Relaxed point defects in Hf3TiO8 (P-1)

Each is one defect in a periodic cell, named by the atoms that it adds and removes. Nearby atoms may have rearranged, and its site needn't be the most stable one. Unless it was free, the lattice is the bulk crystal's, which may come from another functional.

Al in place of one Hf atom (AlHf23O64Ti8, charge +1), loosely relaxed in r2SCAN:
96
Lattice="1.7164 -10.3785 -0.0074 -9.2295 -5.2284 0.0051 0.9972 -5.0406 -10.205" pbc="T T T"
Hf -3.172 -16.939 -9.988
Hf -4.032 -11.769 -10.005
Hf 1.007 -11.74 -10.02
Hf 0.142 -6.533 -10.014
O -4.828 -13.619 -9.295
O 0.264 -13.624 -9.341
O -5.662 -8.441 -9.261
O -0.598 -8.426 -9.338
O -7.196 -15.337 -9.021
O -2.108 -15.323 -8.959
O -8.008 -10.15 -9.01
O -2.935 -10.129 -9.009
O -7.518 -12.739 -8.861
O -3.313 -7.515 -8.851
O -6.679 -17.895 -8.801
O -2.5 -12.701 -8.842
O -4.451 -16.279 -8.505
O -0.278 -11.099 -8.508
O -1.095 -5.845 -8.506
O -5.32 -10.971 -8.439
Hf -3.654 -14.415 -7.858
Hf 1.449 -14.314 -7.87
Hf -4.334 -9.163 -7.949
Hf 0.515 -9.239 -7.877
Ti -6.816 -11.568 -7.519
Ti -5.954 -16.617 -7.378
Ti -1.792 -11.392 -7.413
Ti -2.602 -6.1 -7.427
O -5.304 -14.856 -6.688
O -0.262 -14.758 -6.745
O -1.179 -9.601 -6.75
O 0.859 -5.404 -6.556
O -2.526 -15.687 -6.369
O -3.063 -13.083 -6.377
O -3.447 -10.481 -6.398
O 1.659 -10.52 -6.399
O -7.113 -9.826 -6.427
O -3.98 -7.941 -6.362
O 1.108 -7.924 -6.385
O 1.965 -13.163 -6.24
O -4.971 -17.487 -6.053
O -5.78 -12.216 -6.119
O -0.77 -12.151 -6.052
O -1.616 -6.951 -6.061
Hf -6.59 -14.071 -5.302
Hf -1.54 -14.034 -5.296
Hf -2.4 -8.836 -5.301
Al -7.516 -8.574 -5.021
Hf -4.094 -11.834 -4.919
Hf 0.95 -11.823 -4.914
Hf -4.98 -6.65 -4.917
Hf 0.092 -6.622 -4.857
O -5.82 -8.521 -4.187
O -4.884 -13.683 -4.144
O -0.687 -8.47 -4.145
O -1.565 -3.287 -4.123
O -8.195 -10.097 -3.989
O -7.289 -15.378 -3.851
O -3.088 -10.175 -3.863
O -7.587 -12.751 -3.841
O -2.574 -12.78 -3.831
O -8.451 -7.579 -3.779
O -3.479 -7.607 -3.82
O -3.958 -4.992 -3.839
O -5.339 -11.047 -3.489
O -0.313 -11.04 -3.467
O -6.217 -5.867 -3.476
O -1.161 -5.876 -3.462
Ti -4.733 -9.264 -2.856
Ti -3.831 -14.473 -2.801
Ti 0.332 -9.299 -2.772
Ti -0.477 -4.081 -2.827
Hf -7.013 -11.432 -2.36
Hf -2.017 -11.419 -2.357
Hf -7.892 -6.231 -2.324
Hf -2.864 -6.24 -2.344
O -5.36 -14.744 -1.683
O -6.23 -9.546 -1.72
O -1.191 -9.543 -1.699
O -2.032 -4.375 -1.712
O -3.151 -13.116 -1.365
O 1.043 -7.903 -1.356
O 1.502 -10.458 -1.28
O -4.03 -7.916 -1.345
O -4.395 -5.304 -1.256
O 0.664 -5.284 -1.317
O 0.174 -2.714 -1.349
O -3.524 -10.488 -1.237
O -5.887 -12.172 -0.87
O -0.846 -12.154 -0.886
O -1.715 -6.978 -0.869
O -6.763 -6.978 -0.83
Hf -7.507 -8.908 -0.252
Hf -3.272 -3.675 -0.28
Hf -6.635 -14.071 -0.229
Hf -2.464 -8.864 -0.22

Al in place of one Hf atom (AlHf23O64Ti8, atomic moments summing to 0.9 μB), loosely relaxed in r2SCAN:
96
Lattice="1.7164 -10.3785 -0.0074 -9.2295 -5.2284 0.0051 0.9972 -5.0406 -10.205" pbc="T T T"
Hf -3.196 -16.958 -9.986
Hf -4.115 -11.751 -10.025
Hf 1.003 -11.773 -9.976
Hf 0.158 -6.557 -10.032
O -4.83 -13.628 -9.373
O 0.237 -13.644 -9.325
O -5.661 -8.475 -9.343
O -0.644 -8.447 -9.314
O -7.179 -15.351 -8.975
O -2.129 -15.319 -8.97
O -8.05 -10.154 -8.993
O -3.029 -10.14 -8.991
O -2.532 -12.692 -8.872
O -6.687 -17.915 -8.801
O -7.543 -12.721 -8.849
O -3.369 -7.506 -8.833
O -4.472 -16.266 -8.522
O -5.371 -11.086 -8.541
O -0.278 -11.086 -8.51
O -1.133 -5.88 -8.508
Hf -3.658 -14.379 -7.884
Hf 1.402 -14.379 -7.853
Hf -4.528 -9.218 -7.854
Hf 0.527 -9.198 -7.87
Ti -6.003 -16.547 -7.422
Ti -6.888 -11.39 -7.404
Ti -1.792 -11.371 -7.396
Ti -2.65 -6.153 -7.431
O -5.353 -14.76 -6.772
O -1.169 -9.584 -6.754
O -0.296 -14.762 -6.745
O -6.227 -9.592 -6.726
O -2.562 -15.652 -6.375
O -3.057 -13.055 -6.396
O -3.418 -10.479 -6.372
O 1.64 -10.466 -6.358
O -3.959 -7.89 -6.364
O 1.108 -7.854 -6.393
O 0.773 -5.278 -6.367
O 1.956 -13.07 -6.302
O -5.812 -12.151 -6.071
O -1.64 -6.952 -6.052
O -4.976 -17.328 -6.042
O -0.755 -12.128 -6.031
Hf -6.595 -14.039 -5.305
Hf -1.531 -14.008 -5.308
Hf -7.447 -8.837 -5.254
Hf -2.407 -8.824 -5.307
Hf -4.094 -11.817 -4.91
Hf -4.963 -6.613 -4.899
Hf 0.071 -6.606 -4.892
Hf 1.005 -11.798 -4.823
O -4.859 -13.697 -4.184
O -0.673 -8.498 -4.155
O -5.722 -8.501 -4.144
O -1.526 -3.289 -4.128
O -7.227 -15.364 -3.827
O -7.599 -12.769 -3.843
O -2.565 -12.767 -3.827
O -8.152 -10.171 -3.828
O -3.094 -10.164 -3.84
O -3.426 -7.578 -3.827
O -3.958 -4.978 -3.844
O -8.44 -7.513 -3.618
O -5.341 -11.068 -3.472
O -0.306 -11.046 -3.457
O -6.231 -5.874 -3.461
O -1.17 -5.869 -3.453
Ti -3.819 -14.478 -2.798
Ti -4.683 -9.281 -2.793
Ti 0.36 -9.311 -2.781
Ti -0.517 -4.074 -2.745
Al -7.79 -6.058 -2.457
Hf -7.026 -11.469 -2.352
Hf -2.004 -11.427 -2.338
Hf -2.858 -6.245 -2.341
O -5.364 -14.778 -1.743
O -6.228 -9.585 -1.7
O -1.176 -9.566 -1.682
O -2.099 -4.378 -1.696
O -3.173 -13.123 -1.365
O 1.041 -7.992 -1.355
O -4.042 -7.935 -1.371
O 1.645 -10.619 -1.343
O 0.671 -5.359 -1.257
O -4.426 -5.315 -1.268
O -3.539 -10.494 -1.245
O 0.003 -2.927 -1.228
O -6.879 -6.995 -1.022
O -5.9 -12.222 -0.877
O -0.876 -12.172 -0.861
O -1.713 -6.996 -0.868
Hf -6.628 -14.154 -0.266
Hf -7.529 -8.912 -0.264
Hf -2.472 -8.866 -0.216
Hf -3.343 -3.691 -0.211

Al in place of one Hf atom (AlHf23O64Ti8, charge +3), loosely relaxed in r2SCAN:
96
Lattice="1.7164 -10.3785 -0.0074 -9.2295 -5.2284 0.0051 0.9972 -5.0406 -10.205" pbc="T T T"
Hf -3.184 -16.944 -9.996
Hf -3.914 -11.718 -9.95
Hf 0.999 -11.736 -10.01
Hf 0.17 -6.535 -9.954
O -4.827 -13.56 -9.418
O 0.275 -13.645 -9.382
O -5.655 -8.468 -9.355
O -0.553 -8.449 -9.359
O -7.141 -15.339 -8.993
O -2.145 -15.314 -9
O -2.914 -10.129 -8.958
O -6.657 -17.916 -8.882
O -7.494 -12.712 -8.857
O -8 -10.159 -8.949
O -3.353 -7.51 -8.857
O -2.469 -12.704 -8.827
O -4.492 -16.262 -8.557
O -5.281 -11.087 -8.508
O -0.239 -11.072 -8.509
O -1.109 -5.876 -8.509
Hf -3.695 -14.382 -7.919
Hf 1.401 -14.374 -7.878
Hf -4.518 -9.235 -7.89
Hf 0.577 -9.18 -7.863
Ti -1.779 -11.301 -7.466
Ti -2.626 -6.151 -7.46
Ti -5.995 -16.535 -7.43
Ti -6.817 -11.368 -7.393
O -5.369 -14.779 -6.777
O -0.311 -14.751 -6.799
O -1.122 -9.575 -6.763
O -6.18 -9.584 -6.706
O -2.536 -15.705 -6.436
O 1.982 -13.036 -6.406
O -3.387 -10.497 -6.381
O 1.631 -10.455 -6.387
O -3.932 -7.927 -6.385
O 1.139 -7.857 -6.38
O 0.79 -5.262 -6.378
O -3.16 -13.142 -6.35
O -0.854 -12.169 -6.064
O -1.639 -6.955 -6.073
O -4.979 -17.287 -5.983
O -5.802 -12.173 -6.022
Hf -1.594 -14.068 -5.385
Hf -6.581 -14.059 -5.271
Hf -2.362 -8.869 -5.305
Hf -7.459 -8.834 -5.273
Hf -4.871 -6.765 -5.066
Hf 0.875 -11.833 -5.026
Hf -4.082 -11.824 -4.928
Hf 0.099 -6.621 -4.946
O -0.643 -8.538 -4.2
O -1.61 -3.367 -4.24
O -4.853 -13.784 -4.066
O -5.79 -8.374 -4.061
O -8.147 -10.201 -3.855
O -3.047 -10.216 -3.863
O -3.386 -7.607 -3.853
O -4.236 -5.084 -3.86
O -7.236 -15.44 -3.82
O -7.607 -12.814 -3.815
O -2.548 -12.833 -3.789
O -8.614 -7.621 -3.803
O -5.354 -11.016 -3.509
O -1.186 -5.877 -3.501
O -0.156 -11.145 -3.362
Ti -0.558 -4.111 -2.883
Ti -3.6 -14.273 -2.777
Ti -4.706 -9.3 -2.763
Ti 0.375 -9.212 -2.785
Al -8.771 -6.397 -2.496
Hf -7.034 -11.44 -2.363
Hf -2.848 -6.265 -2.35
Hf -1.942 -11.391 -2.348
O -6.923 -5.976 -2.073
O -1.185 -9.51 -1.753
O -2.075 -4.337 -1.766
O -5.204 -14.935 -1.661
O -6.22 -9.571 -1.67
O -3.114 -13.081 -1.364
O -4.008 -7.904 -1.358
O 1.026 -7.898 -1.371
O 0.159 -2.646 -1.382
O -3.522 -10.487 -1.273
O 1.506 -10.442 -1.256
O -4.373 -5.26 -1.259
O 0.658 -5.275 -1.263
O -5.822 -12.326 -0.998
O -1.728 -6.955 -0.861
O -6.672 -6.832 -0.926
O -0.846 -12.138 -0.832
Hf -6.692 -14.08 -0.177
Hf -7.568 -8.901 -0.24
Hf -2.449 -8.88 -0.236
Hf -3.25 -3.657 -0.201

Al in place of one Hf atom (AlHf23O64Ti8, charge +2, atomic moments summing to 0.9 μB), loosely relaxed in r2SCAN:
96
Lattice="1.7164 -10.3785 -0.0074 -9.2295 -5.2284 0.0051 0.9972 -5.0406 -10.205" pbc="T T T"
Hf -3.201 -16.966 -9.997
Hf -4.105 -11.785 -10.035
Hf 0.989 -11.779 -9.99
Hf 0.157 -6.59 -9.96
O -4.795 -13.669 -9.36
O -5.635 -8.551 -9.439
O 0.252 -13.652 -9.329
O -0.617 -8.468 -9.325
O -2.115 -15.341 -8.989
O -3.002 -10.171 -9.014
O -6.658 -17.967 -8.868
O -7.144 -15.404 -8.941
O -2.516 -12.709 -8.854
O -8.031 -10.184 -8.935
O -7.527 -12.761 -8.838
O -3.375 -7.529 -8.847
O -4.461 -16.319 -8.515
O -5.351 -11.109 -8.519
O -0.272 -11.087 -8.528
O -1.114 -5.873 -8.52
Hf -3.643 -14.406 -7.882
Hf -4.529 -9.269 -7.897
Hf 0.548 -9.211 -7.86
Hf 1.419 -14.368 -7.839
Ti -2.624 -6.162 -7.479
Ti -6.001 -16.531 -7.398
Ti -6.875 -11.378 -7.396
Ti -1.791 -11.381 -7.44
O -5.341 -14.775 -6.767
O -0.261 -14.767 -6.754
O -6.205 -9.562 -6.714
O -1.134 -9.607 -6.749
O -2.496 -15.688 -6.437
O -3.064 -13.102 -6.365
O 2.013 -13.009 -6.353
O -3.397 -10.505 -6.404
O 1.651 -10.447 -6.391
O -3.946 -7.944 -6.382
O 1.111 -7.833 -6.396
O 0.782 -5.244 -6.351
O -0.761 -12.158 -6.058
O -5.801 -12.14 -6.057
O -1.648 -6.969 -6.088
O -4.956 -17.261 -5.945
Hf -1.501 -14.025 -5.366
Hf -6.591 -14.002 -5.312
Hf -2.364 -8.868 -5.312
Hf -7.437 -8.799 -5.241
Hf -4.838 -6.74 -5.066
Hf -4.093 -11.809 -4.934
Hf 0.975 -11.746 -4.867
Hf 0.064 -6.577 -4.921
O -0.689 -8.462 -4.162
O -1.535 -3.28 -4.156
O -4.83 -13.691 -4.147
O -5.772 -8.352 -4.039
O -7.399 -15.258 -3.916
O -7.617 -12.719 -3.862
O -3.084 -10.201 -3.86
O -3.377 -7.6 -3.855
O -4.154 -5.053 -3.901
O -2.531 -12.817 -3.793
O -8.182 -10.132 -3.814
O -8.454 -7.468 -3.692
O -5.372 -11.014 -3.527
O -0.319 -11.038 -3.471
O -1.219 -5.845 -3.498
Ti -3.552 -14.24 -2.86
Ti -4.706 -9.307 -2.767
Ti 0.366 -9.252 -2.846
Ti -0.562 -4.11 -2.801
O -5.177 -15.748 -2.683
Hf -7.03 -11.469 -2.353
Hf -1.954 -11.38 -2.312
Hf -2.877 -6.274 -2.337
Al -8.17 -6.697 -2.088
O -5.211 -14.704 -1.82
O -6.21 -9.63 -1.666
O -1.172 -9.56 -1.68
O -2.11 -4.384 -1.72
O -3.111 -13.074 -1.378
O 1.039 -7.999 -1.379
O -4.03 -7.924 -1.371
O 1.73 -10.615 -1.264
O -3.548 -10.488 -1.255
O -4.451 -5.279 -1.316
O 0.113 -2.844 -1.316
O 0.676 -5.362 -1.233
O -5.859 -12.312 -0.949
O -0.827 -12.178 -0.855
O -6.835 -7.057 -0.932
O -1.716 -6.994 -0.884
Hf -6.714 -14.129 -0.173
Hf -7.506 -8.964 -0.197
Hf -2.46 -8.874 -0.221
Hf -3.305 -3.695 -0.199

Al in place of one Hf atom (AlHf47O128Ti16, charge -1), relaxed in r2SCAN:
192
Lattice="-8.3713 -10.4177 0.0014 -9.9486 0.1095 -10.1925 10.2267 0.1878 -10.21" pbc="T T T"
O -7.895 -10.003 -19.219
O -3.704 -4.805 -19.168
O -1.894 -0.54 -18.758
O -6.024 -5.779 -18.683
Hf -5.243 -3.885 -18.065
Hf -9.359 -9.099 -18.01
Ti -7.543 -6.09 -17.575
Ti -2.529 -6.018 -17.631
Ti 1.611 -0.766 -17.545
O -1.891 -4.246 -16.957
O -6.206 -9.43 -16.833
O -0.074 -0.167 -16.791
O -3.834 -7.753 -16.551
O -4.134 -5.153 -16.569
O -4.691 -2.566 -16.571
O -8.739 -7.902 -16.456
O 0.375 -2.625 -16.536
O -1.508 -6.813 -16.261
O -2.38 -1.623 -16.267
O -6.549 -6.839 -16.193
O 2.676 -1.614 -16.233
Hf -2.283 -8.689 -15.515
Hf -3.138 -3.491 -15.51
Hf 1.919 -3.497 -15.504
Al -7.224 -8.524 -15.387
Hf -0.619 -1.257 -15.159
Hf -9.814 -6.564 -15.107
Hf -4.824 -6.48 -15.094
Hf -5.671 -1.297 -15.103
O -10.648 -8.379 -14.351
O -5.636 -8.35 -14.359
O -1.422 -3.147 -14.357
O -6.456 -3.17 -14.346
O -7.975 -9.971 -14.247
O -8.849 -4.879 -14.05
O -13.049 -10.056 -14.039
O -2.961 -10.016 -14.049
O -8.287 -7.484 -13.998
O -3.301 -7.437 -14.021
O -3.82 -4.825 -14.036
O 1.216 -4.823 -14.046
O -4.136 -2.225 -14.032
O 0.891 -2.219 -14.029
O -11.092 -5.774 -13.66
O -1.036 -5.715 -13.672
O -6.925 -0.548 -13.654
O -1.842 -0.512 -13.672
O 3.177 -0.497 -13.661
O -6.062 -5.726 -13.636
Ti -9.548 -9.161 -13.055
Ti -14.655 -9.191 -12.983
Ti -4.589 -9.119 -13.026
Ti -10.47 -4 -12.991
Ti -5.429 -3.949 -12.974
Ti -0.395 -3.925 -13.007
Hf -3.555 -0.878 -12.55
Hf 1.471 -0.865 -12.589
Hf 6.502 -0.865 -12.559
Hf -7.762 -6.113 -12.535
Hf -2.721 -6.093 -12.542
Hf 2.314 -6.079 -12.548
O -11.134 -9.432 -11.914
O -6.106 -9.405 -11.92
O -1.05 -9.405 -11.911
O -6.965 -4.219 -11.888
O -1.92 -4.211 -11.904
O 3.124 -4.199 -11.911
O -13.971 -7.838 -11.558
O -8.923 -7.797 -11.554
O -3.877 -7.788 -11.56
O 1.161 -7.773 -11.565
O -9.785 -2.623 -11.565
O -4.744 -2.596 -11.559
O 0.291 -2.58 -11.569
O 5.337 -2.569 -11.582
O 0.785 -5.15 -11.456
O -0.062 0.058 -11.507
O -9.304 -5.179 -11.443
O -4.253 -5.161 -11.441
O -5.105 0.021 -11.436
O 4.989 0.058 -11.443
O -11.674 -6.875 -11.052
O -6.617 -6.848 -11.057
O -1.573 -6.836 -11.066
O 3.459 -6.81 -11.065
O -2.431 -1.645 -11.076
O 2.592 -1.619 -11.094
O 7.65 -1.622 -11.096
O -7.495 -1.649 -11.046
Hf -12.413 -8.779 -10.42
Hf -7.371 -8.744 -10.438
Hf -2.31 -8.732 -10.416
Hf 2.708 -8.714 -10.443
Hf -8.244 -3.548 -10.407
Hf -3.195 -3.53 -10.427
Hf 1.845 -3.523 -10.44
Hf 6.897 -3.502 -10.437
Hf -14.989 -6.624 -9.967
Hf -9.945 -6.606 -9.985
Hf -4.894 -6.585 -9.985
Hf 0.143 -6.572 -9.975
Hf -10.81 -1.41 -9.98
Hf -5.784 -1.365 -9.952
Hf -0.713 -1.371 -10.009
Hf 4.317 -1.355 -10.005
O 3.563 -3.252 -9.356
O -15.763 -8.508 -9.321
O -10.7 -8.495 -9.333
O -5.654 -8.478 -9.344
O -0.597 -8.456 -9.329
O -11.57 -3.31 -9.336
O -6.526 -3.266 -9.32
O -1.471 -3.256 -9.341
O -8.034 -10.166 -8.999
O -2.991 -10.146 -8.967
O -8.878 -4.984 -8.962
O -3.839 -4.949 -8.964
O 1.194 -4.93 -8.986
O -13.107 -10.163 -8.935
O 5.863 -2.295 -8.861
O -13.455 -7.553 -8.819
O -8.394 -7.545 -8.834
O -3.348 -7.521 -8.839
O 1.689 -7.493 -8.798
O -9.287 -2.36 -8.828
O -4.216 -2.317 -8.843
O 0.831 -2.307 -8.845
O -11.22 -5.934 -8.502
O -6.172 -5.91 -8.506
O -1.141 -5.888 -8.516
O -7.069 -0.686 -8.471
O -1.999 -0.699 -8.52
O 3.05 -0.685 -8.517
Hf -9.557 -9.249 -7.868
Hf -4.512 -9.219 -7.866
Hf -10.414 -4.054 -7.86
Hf -5.375 -4.03 -7.864
Hf -0.326 -4.021 -7.877
Hf -14.695 -9.265 -7.802
Ti 6.579 -0.924 -7.453
Ti -7.705 -6.196 -7.417
Ti -2.655 -6.173 -7.411
Ti -3.529 -0.968 -7.424
Ti 1.531 -0.971 -7.425
O -6.211 -9.605 -6.756
O -1.161 -9.58 -6.757
O -11.252 -9.626 -6.744
O -7.057 -4.426 -6.737
O -2.018 -4.402 -6.745
O 3.022 -4.386 -6.747
O -8.995 -7.937 -6.365
O -3.94 -7.883 -6.379
O -9.298 -5.357 -6.372
O -4.268 -5.298 -6.366
O 0.789 -5.342 -6.393
O -4.808 -2.702 -6.376
O 0.242 -2.718 -6.372
O -5.141 -0.107 -6.361
O -0.08 -0.112 -6.387
O 4.95 -0.062 -6.374
O -6.679 -6.987 -6.054
O -1.604 -6.973 -6.073
O -2.493 -1.772 -6.066
O 2.545 -1.753 -6.058
Hf -7.456 -8.865 -5.307
Hf -2.408 -8.837 -5.317
Hf -3.273 -3.645 -5.306
Hf 1.782 -3.647 -5.308
Hf -10.011 -6.664 -4.901
Hf -4.961 -6.635 -4.903
Hf -5.828 -1.443 -4.904
Hf -0.773 -1.441 -4.912
O -10.786 -8.535 -4.151
O -5.733 -8.517 -4.158
O -1.551 -3.312 -4.161
O -6.588 -3.324 -4.14
O -8.142 -10.205 -3.857
O -8.472 -7.609 -3.825
O -3.425 -7.576 -3.838
O -3.96 -4.984 -3.841
O -4.279 -2.385 -3.839
O 0.762 -2.386 -3.836
O -6.213 -5.892 -3.46
O -2.024 -0.678 -3.473
Ti -9.752 -9.328 -2.79
Ti -5.567 -4.115 -2.783
Hf -2.849 -6.25 -2.351
Hf 1.322 -1.044 -2.353
O -6.243 -9.571 -1.705
O -2.053 -4.37 -1.714
O -0.217 -0.109 -1.278
O -4.389 -5.321 -1.248

V in place of one Hf atom (Hf23O64Ti8V, charge -1, atomic moments summing to 1.9 μB), loosely relaxed in r2SCAN:
96
Lattice="1.7164 -10.3785 -0.0074 -9.2295 -5.2284 0.0051 0.9972 -5.0406 -10.205" pbc="T T T"
Hf -3.192 -16.955 -9.982
Hf -4.045 -11.768 -9.983
Hf 1.002 -11.753 -9.996
Hf 0.145 -6.557 -9.982
O -5.653 -8.48 -9.352
O -4.8 -13.664 -9.331
O 0.254 -13.644 -9.343
O -0.618 -8.451 -9.344
O -7.171 -15.357 -8.969
O -2.128 -15.325 -8.959
O -8.022 -10.158 -8.97
O -2.986 -10.136 -8.974
O -6.673 -17.921 -8.85
O -7.546 -12.734 -8.851
O -2.491 -12.702 -8.841
O -3.357 -7.51 -8.838
O -4.461 -16.307 -8.495
O -5.317 -11.093 -8.496
O -0.273 -11.071 -8.517
O -1.125 -5.886 -8.5
Hf -3.67 -14.427 -7.857
Hf -4.529 -9.219 -7.857
Hf 0.541 -9.184 -7.873
Hf 1.421 -14.376 -7.844
Ti -6.014 -16.61 -7.386
Ti -6.845 -11.307 -7.373
Ti -1.798 -11.349 -7.428
Ti -2.655 -6.159 -7.422
O -0.314 -14.754 -6.764
O -1.161 -9.565 -6.758
O -5.347 -14.823 -6.721
O -6.224 -9.599 -6.734
O -2.558 -15.688 -6.367
O -3.101 -13.091 -6.374
O 1.962 -13.013 -6.395
O -3.404 -10.487 -6.374
O 1.614 -10.449 -6.375
O -3.945 -7.899 -6.37
O 1.099 -7.847 -6.382
O 0.759 -5.239 -6.372
O -4.979 -17.4 -6.053
O -0.789 -12.137 -6.062
O -5.813 -12.17 -6.039
O -1.641 -6.939 -6.047
Hf -6.601 -14.034 -5.306
Hf -1.563 -14.029 -5.312
V -7.467 -8.806 -5.311
Hf -2.403 -8.827 -5.309
Hf -4.1 -11.816 -4.906
Hf 0.957 -11.82 -4.917
Hf -4.986 -6.663 -4.906
Hf 0.105 -6.571 -4.913
O -4.876 -13.702 -4.153
O -5.76 -8.54 -4.173
O -0.686 -8.477 -4.16
O -1.567 -3.299 -4.169
O -3.089 -10.166 -3.85
O -7.276 -15.386 -3.848
O -7.608 -12.778 -3.83
O -2.565 -12.762 -3.838
O -8.141 -10.178 -3.849
O -8.503 -7.63 -3.805
O -3.449 -7.585 -3.821
O -3.974 -4.985 -3.843
O -0.304 -11.049 -3.468
O -6.217 -5.899 -3.457
O -1.165 -5.851 -3.478
O -5.329 -11.077 -3.441
Ti -3.853 -14.49 -2.792
Ti -4.734 -9.275 -2.825
Ti 0.329 -9.276 -2.802
Ti -0.468 -4.064 -2.843
Hf -7.047 -11.429 -2.355
Hf -2.004 -11.426 -2.349
Hf -7.914 -6.279 -2.345
Hf -2.852 -6.226 -2.349
O -5.384 -14.765 -1.711
O -6.244 -9.558 -1.697
O -1.196 -9.542 -1.71
O -2.052 -4.355 -1.716
O -3.164 -13.134 -1.377
O -4.018 -7.933 -1.353
O 1.02 -7.919 -1.373
O 0.165 -2.728 -1.362
O 1.509 -10.486 -1.253
O -3.515 -10.512 -1.227
O -4.395 -5.316 -1.247
O 0.651 -5.291 -1.249
O -5.907 -12.19 -0.869
O -0.861 -12.167 -0.869
O -6.764 -6.998 -0.854
O -1.715 -6.982 -0.869
Hf -6.657 -14.087 -0.235
Hf -7.519 -8.895 -0.213
Hf -2.469 -8.878 -0.219
Hf -3.316 -3.69 -0.24
